Relaxed structures from a DFT study of the etch step (*N)2(*NH)Sn(NH2) + HF(g) + H2O(g) → (*N)2(*NH)SnF + H2O(g) + NH3(g) (HF replacing NH2, with H2O as the proton's relay; Sn in place of the reacting Si atom) on β-Si3N4(0001) with 6.0 NH2 and 6.0 NH per nm²

They can include metastable forms, forms that only their symmetry keeps from distorting, and reference structures, such as a clean host or a free molecule. Many lattices were held, and may come from another functional. Learned potentials proposed many of the starting structures, and made any amorphous part.

A slab (1 F, 48 H, 69 N, 1 O, 44 Si and 1 Sn atoms), relaxed in r2SCAN+rVV10 with the first 60 atoms held:
164
Lattice="13.1581 0 0 -6.5791 11.3953 0 0 0 25" pbc="T T F"
H 10.907 0.976 6
H 6.859 1.361 6
H 1.971 1.461 6
H 4.328 4.775 6
H 0.28 5.159 6
H 8.55 5.26 6
H -2.251 8.573 6
H 6.859 8.958 6
H 1.971 9.058 6
H 4.546 1.866 6.36
H -0.657 2.727 6.36
H 9.269 3.005 6.359
H -2.033 5.664 6.36
H 5.922 6.525 6.36
H 2.689 6.803 6.359
H 4.546 9.463 6.36
H -0.657 10.323 6.36
H -3.89 10.602 6.359
N 8.772 0 7.197
Si 10.487 0.212 7.197
Si 7.731 1.379 7.197
Si 1.52 2.207 7.197
N -0.203 2.392 7.197
N 4.609 2.426 7.197
N 8.752 2.779 7.197
N 2.193 3.798 7.197
Si 3.908 4.011 7.197
Si 1.152 5.177 7.197
Si 8.099 6.006 7.197
N -1.97 6.225 7.197
N 6.376 6.191 7.197
N 2.173 6.577 7.197
N -4.386 7.597 7.197
Si -2.672 7.809 7.197
Si 7.731 8.975 7.197
Si 1.52 9.804 7.197
N -0.203 9.989 7.197
N 4.609 10.023 7.197
N -4.406 10.375 7.197
N 4.386 0 8.649
N 10.985 1.02 8.649
N 1.97 1.372 8.649
N 6.783 1.406 8.649
Si 5.059 1.591 8.649
Si -1.152 2.42 8.649
Si 9.251 3.586 8.649
N -2.193 3.799 8.649
N 4.406 4.818 8.649
N 0.203 5.205 8.649
N 8.549 5.171 8.649
Si -1.52 5.389 8.649
Si 5.427 6.218 8.649
Si 2.672 7.384 8.649
N 4.386 7.597 8.649
N -2.173 8.617 8.649
N 1.97 8.969 8.649
N 6.782 9.003 8.649
Si 5.059 9.188 8.649
Si -1.152 10.017 8.649
Si -3.908 11.183 8.649
N 8.767 0.012 10.125
Si 10.489 0.206 10.103
Si 7.732 1.399 10.103
Si 1.5 2.203 10.097
N -0.227 2.401 10.112
N 4.616 2.417 10.098
N 8.748 2.803 10.099
Si 3.915 4.006 10.113
Si 1.158 5.19 10.117
Si 8.084 6.003 10.1
N -1.949 6.216 10.093
N 6.362 6.197 10.088
N 2.185 6.592 10.099
N 8.773 7.584 10.128
Si -2.666 7.795 10.099
Si 7.74 8.969 10.097
Si 1.513 9.815 10.094
N -0.21 9.984 10.088
N 4.619 10.019 10.091
N -4.359 10.332 10.067
N 2.193 3.796 10.163
N 1.981 1.279 11.444
Si 5.057 1.574 11.548
Si 2.681 7.425 11.546
N -2.17 8.599 11.549
N 1.97 8.994 11.544
Si -1.144 9.982 11.547
Si -3.873 11.142 11.51
N 10.972 1.009 11.559
N 6.781 1.428 11.562
Si -1.189 2.419 11.577
Si 9.236 3.619 11.558
N 10.95 3.817 11.63
N 4.429 4.814 11.566
N 0.23 5.225 11.587
N 8.523 5.188 11.561
Si -1.497 5.394 11.559
Si 5.427 6.227 11.552
N 4.399 7.616 11.635
N 6.808 9.05 11.56
Si 5.085 9.205 11.556
N -2.166 11.37 11.641
N 4.47 2.438 12.916
N 8.739 2.74 12.942
N -2.024 6.259 12.931
N 6.44 6.269 12.922
N 2.179 6.601 12.949
N -0.14 9.985 12.925
N 4.566 10.066 12.939
Si 10.465 0.238 13.03
Si 7.724 1.368 13.006
N -0.333 2.419 13.048
Si 8.13 6.051 13.015
Si -2.669 7.837 13.028
Si 7.732 9.003 13.032
Si 1.55 9.803 13.017
N -4.398 10.388 12.962
Si 3.953 4.084 13.066
Si 1.155 5.238 13.069
N 8.756 0.004 13.17
N -4.376 7.642 13.17
Sn 1.632 2.063 13.254
N 2.272 3.97 13.36
H 9.497 2.678 13.626
H -0.596 3.216 13.629
H -2.442 5.631 13.619
H 2.934 6.577 13.633
H 6.091 6.933 13.614
H 4.172 9.428 13.632
H -3.622 10.3 13.622
H -0.552 10.549 13.661
H 4.567 1.905 13.773
N 8.688 5.225 14.422
N -2.207 8.72 14.419
N 6.747 8.944 14.446
N 2.11 9.007 14.443
N 10.821 1.114 14.474
N 6.735 1.367 14.463
N 4.553 4.884 14.459
N 0.122 5.183 14.45
H -0.588 5.896 14.546
H 11.771 1.426 14.619
H 8.409 4.266 14.571
H 5.526 5.124 14.562
H 1.782 8.068 14.623
H -1.23 8.832 14.64
H 6.065 9.682 14.563
H 6.341 2.281 14.676
H 1.646 0.261 15.093
N 2.073 1.186 15.06
H 10.401 0.737 15.313
H 7.319 1.105 15.253
H 4.089 4.678 15.331
H 0.607 5.018 15.322
H 8.684 5.764 15.278
H -2.781 8.679 15.252
H 7.272 8.794 15.301
H 2.086 9.574 15.28
H 5.161 0.44 15.488
H 3.629 0.807 15.652
H 1.643 1.741 15.798
O 4.423 0.405 16.122
H -2.876 10.539 16.536
F -3.497 9.82 16.783

A slab (1 F, 48 H, 69 N, 1 O, 44 Si and 1 Sn atoms), relaxed in r2SCAN+rVV10 with the first 60 atoms held:
164
Lattice="13.1581 0 0 -6.5791 11.3953 0 0 0 25" pbc="T T F"
H 10.907 0.976 6
H 6.859 1.361 6
H 1.971 1.461 6
H 4.328 4.775 6
H 0.28 5.159 6
H 8.55 5.26 6
H -2.251 8.573 6
H 6.859 8.958 6
H 1.971 9.058 6
H 4.546 1.866 6.36
H -0.657 2.727 6.36
H 9.269 3.005 6.359
H -2.033 5.664 6.36
H 5.922 6.525 6.36
H 2.689 6.803 6.359
H 4.546 9.463 6.36
H -0.657 10.323 6.36
H -3.89 10.602 6.359
N 8.772 0 7.197
Si 10.487 0.212 7.197
Si 7.731 1.379 7.197
Si 1.52 2.207 7.197
N -0.203 2.392 7.197
N 4.609 2.426 7.197
N 8.752 2.779 7.197
N 2.193 3.798 7.197
Si 3.908 4.011 7.197
Si 1.152 5.177 7.197
Si 8.099 6.006 7.197
N -1.97 6.225 7.197
N 6.376 6.191 7.197
N 2.173 6.577 7.197
N -4.386 7.597 7.197
Si -2.672 7.809 7.197
Si 7.731 8.975 7.197
Si 1.52 9.804 7.197
N -0.203 9.989 7.197
N 4.609 10.023 7.197
N -4.406 10.375 7.197
N 4.386 0 8.649
N 10.985 1.02 8.649
N 1.97 1.372 8.649
N 6.783 1.406 8.649
Si 5.059 1.591 8.649
Si -1.152 2.42 8.649
Si 9.251 3.586 8.649
N -2.193 3.799 8.649
N 4.406 4.818 8.649
N 0.203 5.205 8.649
N 8.549 5.171 8.649
Si -1.52 5.389 8.649
Si 5.427 6.218 8.649
Si 2.672 7.384 8.649
N 4.386 7.597 8.649
N -2.173 8.617 8.649
N 1.97 8.969 8.649
N 6.782 9.003 8.649
Si 5.059 9.188 8.649
Si -1.152 10.017 8.649
Si -3.908 11.183 8.649
N 8.764 0.017 10.13
Si 10.487 0.207 10.103
Si 7.729 1.406 10.107
Si 1.502 2.209 10.085
N -0.223 2.401 10.112
N 4.614 2.414 10.101
N 8.752 2.805 10.1
Si 3.919 4.006 10.115
Si 1.159 5.193 10.118
Si 8.085 6.003 10.1
N -1.945 6.217 10.093
N 6.362 6.195 10.088
N 2.184 6.595 10.1
N 8.773 7.583 10.121
Si -2.666 7.796 10.105
Si 7.738 8.964 10.096
Si 1.511 9.817 10.095
N -0.211 9.984 10.089
N 4.613 10.019 10.089
N -4.36 10.327 10.065
N 2.196 3.799 10.166
N 1.998 1.276 11.418
Si 2.679 7.43 11.547
N 1.966 8.998 11.547
Si -3.868 11.129 11.506
N 10.977 1.007 11.56
N 6.776 1.444 11.571
Si 5.048 1.567 11.552
Si -1.182 2.415 11.579
Si 9.246 3.626 11.556
N -2.195 3.816 11.633
N 4.437 4.808 11.571
N 0.235 5.224 11.59
N 8.53 5.191 11.559
Si -1.494 5.397 11.559
Si 5.431 6.229 11.555
N 4.396 7.614 11.634
N -2.173 8.597 11.556
N 6.801 9.04 11.551
Si 5.083 9.203 11.551
Si -1.146 9.974 11.55
N -2.165 11.363 11.636
N 4.413 2.404 12.93
N 8.757 2.746 12.935
N -2.02 6.26 12.925
N 6.445 6.273 12.923
N -0.143 9.994 12.929
N 4.556 10.062 12.933
N -4.441 10.412 12.949
Si 10.464 0.235 13.028
Si 7.737 1.383 13.006
Si 8.139 6.063 13.013
N 2.178 6.61 12.953
Si 7.719 9.008 13.03
Si 1.545 9.809 13.02
N -0.312 2.403 13.054
Si 3.962 4.083 13.072
Si 1.153 5.251 13.075
N -4.377 7.656 13.148
Si -2.666 7.836 13.054
N 8.755 0.009 13.169
Sn 1.662 2.081 13.205
N 2.278 3.986 13.373
H 9.506 2.695 13.627
H -0.564 3.211 13.627
H -2.419 5.635 13.625
H 2.928 6.598 13.643
H 6.108 6.946 13.614
H 4.171 9.424 13.63
H -3.796 10.436 13.74
H -0.566 10.531 13.678
H 4.671 1.937 13.795
N 8.7 5.242 14.418
N 6.734 8.937 14.444
N 2.101 9.015 14.449
N 10.827 1.108 14.473
N 6.772 1.432 14.471
N 4.595 4.845 14.463
H 5.557 5.135 14.538
N 0.119 5.184 14.455
N -2.174 8.542 14.518
H 6.055 9.684 14.521
H 11.777 1.421 14.604
H 8.419 4.289 14.592
H -0.595 5.894 14.554
H 1.76 8.083 14.636
H 6.442 2.368 14.699
H -1.204 8.765 14.676
H -2.809 9.088 15.099
N 1.919 1.308 15.171
H 2.063 0.218 15.344
H 10.425 0.714 15.314
H 7.343 1.124 15.254
H 4.147 4.664 15.348
H 0.614 5.037 15.326
H 8.756 5.795 15.263
H 7.328 8.943 15.271
H 2.074 9.588 15.283
H 5.233 0.746 15.494
H 2.801 1.666 15.569
H 1.146 1.644 15.741
F -3.949 10.4 15.752
H 3.961 0.007 16.059
O 4.485 0.842 16.107

A slab (1 F, 48 H, 69 N, 1 O, 44 Si and 1 Sn atoms), relaxed in r2SCAN+rVV10 with the first 60 atoms held:
164
Lattice="13.1581 0 0 -6.5791 11.3953 0 0 0 25" pbc="T T F"
H 10.907 0.976 6
H 6.859 1.361 6
H 1.971 1.461 6
H 4.328 4.775 6
H 0.28 5.159 6
H 8.55 5.26 6
H -2.251 8.573 6
H 6.859 8.958 6
H 1.971 9.058 6
H 4.546 1.866 6.36
H -0.657 2.727 6.36
H 9.269 3.005 6.359
H -2.033 5.664 6.36
H 5.922 6.525 6.36
H 2.689 6.803 6.359
H 4.546 9.463 6.36
H -0.657 10.323 6.36
H -3.89 10.602 6.359
N 8.772 0 7.197
Si 10.487 0.212 7.197
Si 7.731 1.379 7.197
Si 1.52 2.207 7.197
N -0.203 2.392 7.197
N 4.609 2.426 7.197
N 8.752 2.779 7.197
N 2.193 3.798 7.197
Si 3.908 4.011 7.197
Si 1.152 5.177 7.197
Si 8.099 6.006 7.197
N -1.97 6.225 7.197
N 6.376 6.191 7.197
N 2.173 6.577 7.197
N -4.386 7.597 7.197
Si -2.672 7.809 7.197
Si 7.731 8.975 7.197
Si 1.52 9.804 7.197
N -0.203 9.989 7.197
N 4.609 10.023 7.197
N -4.406 10.375 7.197
N 4.386 0 8.649
N 10.985 1.02 8.649
N 1.97 1.372 8.649
N 6.783 1.406 8.649
Si 5.059 1.591 8.649
Si -1.152 2.42 8.649
Si 9.251 3.586 8.649
N -2.193 3.799 8.649
N 4.406 4.818 8.649
N 0.203 5.205 8.649
N 8.549 5.171 8.649
Si -1.52 5.389 8.649
Si 5.427 6.218 8.649
Si 2.672 7.384 8.649
N 4.386 7.597 8.649
N -2.173 8.617 8.649
N 1.97 8.969 8.649
N 6.782 9.003 8.649
Si 5.059 9.188 8.649
Si -1.152 10.017 8.649
Si -3.908 11.183 8.649
N 8.766 0.019 10.115
Si 10.487 0.21 10.103
Si 7.728 1.406 10.111
Si 1.498 2.206 10.083
N -0.225 2.407 10.111
N 4.61 2.416 10.095
N 8.753 2.805 10.101
Si 3.92 4.004 10.114
Si 1.158 5.192 10.12
Si 8.086 6 10.101
N -1.947 6.213 10.097
N 6.361 6.199 10.091
N 2.186 6.595 10.105
N 8.772 7.582 10.125
Si -2.666 7.795 10.105
Si 7.738 8.963 10.094
Si 1.513 9.824 10.091
N -0.21 9.979 10.089
N 4.618 10.019 10.092
N -4.363 10.324 10.059
N 2.195 3.797 10.172
N 1.974 1.266 11.415
Si 5.053 1.561 11.54
Si 2.674 7.446 11.543
N 1.968 9.014 11.545
Si -1.148 9.978 11.547
Si -3.869 11.134 11.492
N 10.98 1.007 11.558
N 6.775 1.444 11.567
Si -1.177 2.409 11.584
Si 9.24 3.616 11.565
N -2.197 3.808 11.644
N 4.44 4.807 11.576
N 0.236 5.221 11.594
N 8.529 5.19 11.561
Si -1.495 5.387 11.562
Si 5.427 6.232 11.554
N 4.396 7.621 11.647
N -2.176 8.594 11.561
N 6.81 9.054 11.561
Si 5.086 9.214 11.561
N -2.171 11.361 11.602
N 4.376 2.384 12.906
N -2.017 6.244 12.937
N 6.442 6.277 12.927
N 2.144 6.641 12.949
N -0.16 10.004 12.932
N 4.571 10.078 12.946
Si 10.451 0.247 13.028
Si 7.71 1.39 13.043
N 8.731 2.758 12.95
Si 8.139 6.053 13.015
Si 7.745 9.005 13.026
Si 1.529 9.829 13.015
N -4.395 10.393 12.953
N 8.749 0.016 13.125
N -0.294 2.39 13.056
Si 3.974 4.06 13.073
Si 1.147 5.265 13.083
Si -2.657 7.819 13.053
Sn 1.691 2.116 13.19
N -4.372 7.647 13.157
N 2.291 4.021 13.392
H 9.486 2.7 13.635
H -0.568 3.18 13.642
H -2.441 5.615 13.619
H 6.119 6.978 13.596
H 4.176 9.442 13.639
H -3.645 10.435 13.644
H 2.803 6.78 13.706
H -0.66 10.391 13.73
H 4.621 1.879 13.758
H 5.642 5.025 14.409
N 8.692 5.243 14.427
N 6.753 8.942 14.436
N 10.793 1.115 14.469
N 6.844 1.515 14.515
N 4.715 4.625 14.532
N 0.129 5.187 14.468
N -2.102 8.459 14.543
N 2.077 9.04 14.46
H 8.427 4.288 14.616
H -0.62 5.855 14.583
H -1.092 8.441 14.621
H 6.056 9.661 14.578
H 11.713 1.457 14.688
H 1.63 8.167 14.704
H 6.169 0.819 14.819
H 6.509 2.438 14.763
H -2.4 9.369 14.887
F 4.319 0.03 14.964
H 3.015 0.575 14.99
N 2.06 1.12 15.031
H 4.156 5.263 15.085
H 1.304 0.474 15.243
H 10.201 0.944 15.269
H 0.605 4.99 15.338
H 8.778 5.802 15.264
H 7.229 8.688 15.292
H 2.071 9.667 15.258
H 2.207 1.8 15.785
H 4.417 3.174 15.847
H 4.435 1.648 16.139
O 4.059 2.489 16.448

A slab (1 F, 48 H, 69 N, 1 O, 44 Si and 1 Sn atoms), relaxed in r2SCAN+rVV10 with the first 60 atoms held:
164
Lattice="13.1581 0 0 -6.5791 11.3953 0 0 0 25" pbc="T T F"
H 10.907 0.976 6
H 6.859 1.361 6
H 1.971 1.461 6
H 4.328 4.775 6
H 0.28 5.159 6
H 8.55 5.26 6
H -2.251 8.573 6
H 6.859 8.958 6
H 1.971 9.058 6
H 4.546 1.866 6.36
H -0.657 2.727 6.36
H 9.269 3.005 6.359
H -2.033 5.664 6.36
H 5.922 6.525 6.36
H 2.689 6.803 6.359
H 4.546 9.463 6.36
H -0.657 10.323 6.36
H -3.89 10.602 6.359
N 8.772 0 7.197
Si 10.487 0.212 7.197
Si 7.731 1.379 7.197
Si 1.52 2.207 7.197
N -0.203 2.392 7.197
N 4.609 2.426 7.197
N 8.752 2.779 7.197
N 2.193 3.798 7.197
Si 3.908 4.011 7.197
Si 1.152 5.177 7.197
Si 8.099 6.006 7.197
N -1.97 6.225 7.197
N 6.376 6.191 7.197
N 2.173 6.577 7.197
N -4.386 7.597 7.197
Si -2.672 7.809 7.197
Si 7.731 8.975 7.197
Si 1.52 9.804 7.197
N -0.203 9.989 7.197
N 4.609 10.023 7.197
N -4.406 10.375 7.197
N 4.386 0 8.649
N 10.985 1.02 8.649
N 1.97 1.372 8.649
N 6.783 1.406 8.649
Si 5.059 1.591 8.649
Si -1.152 2.42 8.649
Si 9.251 3.586 8.649
N -2.193 3.799 8.649
N 4.406 4.818 8.649
N 0.203 5.205 8.649
N 8.549 5.171 8.649
Si -1.52 5.389 8.649
Si 5.427 6.218 8.649
Si 2.672 7.384 8.649
N 4.386 7.597 8.649
N -2.173 8.617 8.649
N 1.97 8.969 8.649
N 6.782 9.003 8.649
Si 5.059 9.188 8.649
Si -1.152 10.017 8.649
Si -3.908 11.183 8.649
N 8.778 0.001 10.12
Si 10.496 0.203 10.101
Si 7.741 1.385 10.095
Si 1.503 2.198 10.121
N -0.227 2.401 10.107
N 4.627 2.422 10.091
N 8.75 2.796 10.093
Si 3.911 4.004 10.112
Si 1.157 5.179 10.112
Si 8.079 6.007 10.097
N -1.948 6.223 10.094
N 6.357 6.197 10.092
N 2.179 6.588 10.094
N 8.772 7.588 10.13
Si -2.666 7.801 10.101
Si 7.74 8.975 10.096
Si 1.51 9.809 10.096
N -0.214 9.983 10.092
N 4.622 10.015 10.094
N -4.363 10.341 10.076
N 2.192 3.792 10.152
N 1.972 1.296 11.496
N 6.805 1.393 11.546
Si 5.088 1.593 11.543
Si 9.228 3.619 11.543
Si 2.669 7.409 11.542
N 1.96 8.982 11.548
Si -3.88 11.16 11.523
N 10.984 1.007 11.559
Si -1.193 2.435 11.56
N 10.937 3.828 11.618
N 4.395 4.826 11.563
N 0.227 5.208 11.58
N 8.517 5.189 11.556
Si -1.497 5.399 11.555
Si 5.411 6.217 11.551
N 4.387 7.612 11.648
N -2.177 8.611 11.556
N 6.801 9.029 11.556
Si 5.08 9.196 11.555
Si -1.152 10.002 11.555
N -2.17 11.392 11.646
N 4.649 2.506 12.908
N 8.723 2.737 12.922
N -2.021 6.265 12.935
N 6.423 6.251 12.927
N 2.155 6.557 12.93
N -0.158 9.989 12.946
N 4.57 10.061 12.941
Si 10.464 0.23 13.022
Si 7.717 1.356 13.013
N -0.354 2.485 13.03
Si 8.114 6.036 13.009
Si -2.679 7.841 13.024
Si 7.722 8.987 13.024
Si 1.536 9.798 13.012
N -4.445 10.387 12.959
Si 3.944 4.045 13.061
Si 1.164 5.166 13.055
N -4.386 7.625 13.184
N 2.184 11.386 13.17
N 2.258 3.877 13.342
Sn 1.572 1.949 13.386
H -0.532 3.348 13.547
H -2.426 5.63 13.622
H 6.085 6.932 13.608
H 4.16 9.422 13.622
H -0.508 10.666 13.625
H 4.409 1.877 13.672
H 9.405 2.825 13.667
H 2.826 6.688 13.677
H -3.711 10.388 13.67
H 11.466 1.874 14.335
N 6.754 1.293 14.443
N 0.14 5.135 14.448
N 8.654 5.196 14.428
N -2.249 8.732 14.435
N 6.725 8.906 14.435
N 2.096 8.975 14.435
N 10.929 1.025 14.501
F 3.087 1.112 14.506
H 5.504 5.008 14.536
H 8.244 4.287 14.601
N 4.532 4.718 14.552
H -0.537 5.876 14.57
H -1.275 8.951 14.591
H 6.022 9.615 14.588
H 6.143 2.06 14.684
H 1.651 8.092 14.651
H 3.987 5.465 14.965
H 10.166 1.177 15.148
H -0.321 0.826 15.178
H 7.204 0.905 15.26
N 0.692 0.988 15.257
H 0.61 4.89 15.31
H 8.624 5.761 15.267
H -2.711 8.446 15.287
H 7.183 8.618 15.288
H 2.117 9.569 15.255
H 1.181 0.107 15.386
H 0.909 1.597 16.045
H 3.112 2.123 16.001
H 3.376 3.592 16.054
O 2.868 2.907 16.521

A slab (1 F, 48 H, 69 N, 1 O, 44 Si and 1 Sn atoms), relaxed in r2SCAN+rVV10 with the first 60 atoms held:
164
Lattice="13.1581 0 0 -6.5791 11.3953 0 0 0 25" pbc="T T F"
H 10.907 0.976 6
H 6.859 1.361 6
H 1.971 1.461 6
H 4.328 4.775 6
H 0.28 5.159 6
H 8.55 5.26 6
H -2.251 8.573 6
H 6.859 8.958 6
H 1.971 9.058 6
H 4.546 1.866 6.36
H -0.657 2.727 6.36
H 9.269 3.005 6.359
H -2.033 5.664 6.36
H 5.922 6.525 6.36
H 2.689 6.803 6.359
H 4.546 9.463 6.36
H -0.657 10.323 6.36
H -3.89 10.602 6.359
N 8.772 0 7.197
Si 10.487 0.212 7.197
Si 7.731 1.379 7.197
Si 1.52 2.207 7.197
N -0.203 2.392 7.197
N 4.609 2.426 7.197
N 8.752 2.779 7.197
N 2.193 3.798 7.197
Si 3.908 4.011 7.197
Si 1.152 5.177 7.197
Si 8.099 6.006 7.197
N -1.97 6.225 7.197
N 6.376 6.191 7.197
N 2.173 6.577 7.197
N -4.386 7.597 7.197
Si -2.672 7.809 7.197
Si 7.731 8.975 7.197
Si 1.52 9.804 7.197
N -0.203 9.989 7.197
N 4.609 10.023 7.197
N -4.406 10.375 7.197
N 4.386 0 8.649
N 10.985 1.02 8.649
N 1.97 1.372 8.649
N 6.783 1.406 8.649
Si 5.059 1.591 8.649
Si -1.152 2.42 8.649
Si 9.251 3.586 8.649
N -2.193 3.799 8.649
N 4.406 4.818 8.649
N 0.203 5.205 8.649
N 8.549 5.171 8.649
Si -1.52 5.389 8.649
Si 5.427 6.218 8.649
Si 2.672 7.384 8.649
N 4.386 7.597 8.649
N -2.173 8.617 8.649
N 1.97 8.969 8.649
N 6.782 9.003 8.649
Si 5.059 9.188 8.649
Si -1.152 10.017 8.649
Si -3.908 11.183 8.649
N 8.767 0.005 10.115
Si 10.484 0.201 10.095
Si 7.736 1.394 10.099
Si 1.508 2.197 10.122
N -0.223 2.395 10.109
N 4.622 2.42 10.091
N 8.754 2.797 10.094
Si 3.914 4.004 10.11
Si 1.158 5.183 10.114
Si 8.086 6.005 10.099
N -1.946 6.215 10.097
N 6.364 6.2 10.087
N 2.177 6.592 10.098
N -4.382 7.587 10.13
Si -2.662 7.797 10.102
Si 7.741 8.974 10.095
Si 1.503 9.815 10.092
N -0.219 9.983 10.093
N 4.617 10.016 10.09
N -4.373 10.35 10.077
N 2.194 3.797 10.156
N 1.983 1.318 11.506
N 6.792 1.411 11.549
Si 5.072 1.582 11.541
Si 5.423 6.229 11.544
Si 2.672 7.429 11.536
N 1.959 8.995 11.544
N 6.796 9.017 11.548
Si 5.081 9.2 11.55
Si -3.896 11.167 11.53
N 10.963 1.002 11.551
Si -1.19 2.404 11.561
Si 9.238 3.609 11.554
N 10.955 3.809 11.634
N 4.423 4.824 11.557
N 0.231 5.212 11.591
N 8.524 5.179 11.556
Si -1.498 5.388 11.561
N 4.388 7.615 11.639
N -2.17 8.6 11.557
Si -1.159 9.998 11.555
N -2.181 11.385 11.645
N 4.586 2.479 12.909
N 8.74 2.731 12.934
N -2.031 6.251 12.938
N 6.43 6.262 12.922
N 2.156 6.607 12.938
N -0.164 9.996 12.943
N 4.563 10.062 12.934
N -4.455 10.363 12.937
Si 10.455 0.231 13.018
Si 7.712 1.367 13.013
N -0.343 2.385 13.037
Si 8.12 6.03 13.01
Si -2.68 7.836 13.027
Si 7.718 8.976 13.017
Si 1.529 9.808 13.01
Si 3.974 4.063 13.052
Si 1.171 5.218 13.059
N -4.385 7.617 13.181
N 2.173 11.394 13.164
Sn 1.606 2.064 13.383
N 2.295 3.966 13.352
H 9.488 2.68 13.628
H -0.661 3.14 13.64
H -2.48 5.621 13.605
H 6.106 6.955 13.598
H 4.171 9.422 13.625
H -0.519 10.662 13.629
H 4.393 1.85 13.683
H 2.839 6.73 13.676
H -3.779 10.438 13.695
N 6.729 1.31 14.438
N 8.667 5.189 14.417
N -2.235 8.715 14.437
N 6.708 8.89 14.424
N 2.081 8.996 14.446
F 2.886 1.006 14.519
N 10.819 1.092 14.475
H 8.369 4.23 14.541
N 4.628 4.701 14.537
H 5.598 4.996 14.461
N 0.155 5.205 14.475
H -0.591 5.894 14.466
H 11.779 1.364 14.623
H -1.261 8.926 14.598
H 6.062 9.658 14.553
H 6.168 2.121 14.665
H 1.632 8.113 14.652
H 4.107 5.46 14.961
H 10.384 0.707 15.304
H 7.229 0.998 15.26
H 0.704 5.3 15.323
H 8.604 5.714 15.279
H -2.715 8.455 15.288
H 7.228 8.711 15.275
H 2.049 9.599 15.26
N 0.958 2.391 15.624
H 0.275 3.146 15.652
H 4.117 3.445 15.865
H 3.721 1.968 15.969
H 0.598 1.584 16.122
H 1.829 2.691 16.088
O 3.728 2.786 16.488

A slab (1 F, 48 H, 69 N, 1 O, 44 Si and 1 Sn atoms), relaxed in r2SCAN+rVV10 with the first 60 atoms held:
164
Lattice="13.1581 0 0 -6.5791 11.3953 0 0 0 25" pbc="T T F"
H 10.907 0.976 6
H 6.859 1.361 6
H 1.971 1.461 6
H 4.328 4.775 6
H 0.28 5.159 6
H 8.55 5.26 6
H -2.251 8.573 6
H 6.859 8.958 6
H 1.971 9.058 6
H 4.546 1.866 6.36
H -0.657 2.727 6.36
H 9.269 3.005 6.359
H -2.033 5.664 6.36
H 5.922 6.525 6.36
H 2.689 6.803 6.359
H 4.546 9.463 6.36
H -0.657 10.323 6.36
H -3.89 10.602 6.359
N 8.772 0 7.197
Si 10.487 0.212 7.197
Si 7.731 1.379 7.197
Si 1.52 2.207 7.197
N -0.203 2.392 7.197
N 4.609 2.426 7.197
N 8.752 2.779 7.197
N 2.193 3.798 7.197
Si 3.908 4.011 7.197
Si 1.152 5.177 7.197
Si 8.099 6.006 7.197
N -1.97 6.225 7.197
N 6.376 6.191 7.197
N 2.173 6.577 7.197
N -4.386 7.597 7.197
Si -2.672 7.809 7.197
Si 7.731 8.975 7.197
Si 1.52 9.804 7.197
N -0.203 9.989 7.197
N 4.609 10.023 7.197
N -4.406 10.375 7.197
N 4.386 0 8.649
N 10.985 1.02 8.649
N 1.97 1.372 8.649
N 6.783 1.406 8.649
Si 5.059 1.591 8.649
Si -1.152 2.42 8.649
Si 9.251 3.586 8.649
N -2.193 3.799 8.649
N 4.406 4.818 8.649
N 0.203 5.205 8.649
N 8.549 5.171 8.649
Si -1.52 5.389 8.649
Si 5.427 6.218 8.649
Si 2.672 7.384 8.649
N 4.386 7.597 8.649
N -2.173 8.617 8.649
N 1.97 8.969 8.649
N 6.782 9.003 8.649
Si 5.059 9.188 8.649
Si -1.152 10.017 8.649
Si -3.908 11.183 8.649
N 8.766 0.018 10.121
Si 10.487 0.209 10.103
Si 7.73 1.405 10.109
Si 1.5 2.207 10.087
N -0.226 2.402 10.115
N 4.616 2.416 10.098
N 8.752 2.805 10.101
Si 3.916 4.005 10.11
Si 1.155 5.191 10.12
Si 8.085 6 10.101
N -1.95 6.213 10.098
N 6.363 6.199 10.088
N 2.182 6.593 10.1
N 8.774 7.582 10.13
Si -2.665 7.793 10.1
Si 7.739 8.965 10.094
Si 1.513 9.822 10.091
N -0.211 9.982 10.088
N 4.616 10.02 10.09
N -4.36 10.327 10.065
N 2.193 3.798 10.16
N 1.994 1.278 11.422
Si 5.057 1.571 11.55
Si 5.424 6.231 11.548
Si 2.672 7.434 11.541
N 1.972 9.006 11.54
Si -1.144 9.983 11.549
Si -3.873 11.136 11.507
N 10.973 1.008 11.56
N 6.78 1.436 11.567
Si -1.18 2.411 11.588
Si 9.241 3.614 11.566
N 4.432 4.815 11.562
N 0.23 5.222 11.589
N 8.525 5.186 11.563
Si -1.495 5.394 11.567
N 4.392 7.617 11.64
N -2.175 8.602 11.551
N 6.803 9.039 11.553
Si 5.082 9.207 11.553
N -2.167 11.367 11.637
N -2.199 3.812 11.65
N 4.442 2.424 12.918
N 8.734 2.743 12.948
N -2.028 6.268 12.934
N 6.434 6.278 12.925
N 2.133 6.631 12.942
N -0.153 9.979 12.937
N 4.57 10.071 12.936
Si 10.461 0.239 13.031
Si 7.715 1.374 13.03
Si 8.127 6.049 13.014
Si -2.678 7.843 13.025
Si 7.723 9.008 13.026
Si 1.542 9.81 13.012
N -4.434 10.402 12.952
N -0.313 2.382 13.067
Si 3.954 4.077 13.058
Si 1.135 5.254 13.089
N 8.755 0.005 13.158
Sn 1.662 2.1 13.207
N -4.385 7.643 13.177
N 2.277 3.999 13.342
H 9.487 2.685 13.637
H -2.426 5.638 13.632
H 6.112 6.989 13.585
H 4.21 9.431 13.642
H -0.532 10.62 13.633
H -0.574 3.178 13.653
H 2.773 6.79 13.711
H -3.719 10.401 13.681
H 4.632 1.922 13.781
N 6.73 1.294 14.444
H 5.559 5.112 14.431
N 8.67 5.216 14.424
N -2.243 8.74 14.433
N 6.72 8.924 14.433
N 10.813 1.105 14.477
H 8.376 4.256 14.548
N 4.632 4.709 14.518
N 0.142 5.163 14.472
N 2.089 9.012 14.455
H -0.59 5.834 14.64
H -1.263 8.895 14.618
H 6.105 9.712 14.59
H 11.764 1.382 14.671
H 1.617 8.156 14.715
H 6.239 2.086 14.84
F 2.141 1.27 14.919
H 4.032 5.339 15.037
H 7.127 0.757 15.204
H 10.316 0.794 15.3
H 0.555 4.766 15.319
H 8.6 5.74 15.286
H -2.739 8.47 15.272
H 7.244 8.717 15.275
H 2.147 9.635 15.251
H 4.449 3.273 15.722
H 3.645 1.966 15.91
O 4.364 2.483 16.302
H 1.09 2.609 16.608
N 1.352 3.556 16.869
H 2.365 3.518 16.975
H 0.967 3.72 17.793
